Relaxed surfaces of Ga2Si2O7 (C2/m)

Miller indices refer to the conventional cell with roughly a = 6.2 Å, b = 8.1 Å, c = 4.6 Å, beta = 103.8°. A slab's termination, or an adsorbate's site, needn't be the most stable one. Unless it was free, the lattice is the bulk crystal's, which may come from another functional.

A (110) slab (6 Ga, 21 O and 6 Si atoms), relaxed in r2SCAN:
33
Lattice="4.6691 0 0 0.8196 5.048 0 0 0 27.5871" pbc="T T F"
O 2.102 1.746 6.871
O 4.691 4.475 7.089
Ga 0.798 2.857 7.609
Si 3.059 0.71 7.721
O 4.161 1.709 8.511
O 2.071 0.11 8.848
O 1.394 3.072 9.377
Si 2.311 4.258 10.026
Ga 4.676 1.993 10.445
O 3.59 3.605 10.821
O 0.593 0.233 10.929
O 3.23 1.184 11.844
O 1.094 2.896 11.855
Ga 4.664 4.45 12.284
Si 2.317 2.229 12.703
O 3.264 3.324 13.456
O 1.515 1.409 13.794
O 5.255 4.542 14.131
Si 0.713 0.589 14.884
Ga 3.854 3.416 15.303
O 4.469 1.634 15.743
O 2.756 4.97 15.732
O 2.437 2.585 16.658
O 4.928 4.261 16.766
Ga 3.023 0.825 17.142
Si 1.538 3.608 17.561
O 2.455 4.794 18.21
O 0.959 2.708 18.739
O 3.538 1.109 19.076
Si 4.64 2.108 19.866
Ga 3.052 5.01 19.978
O 3.828 3.392 20.498
O 0.927 1.072 20.716
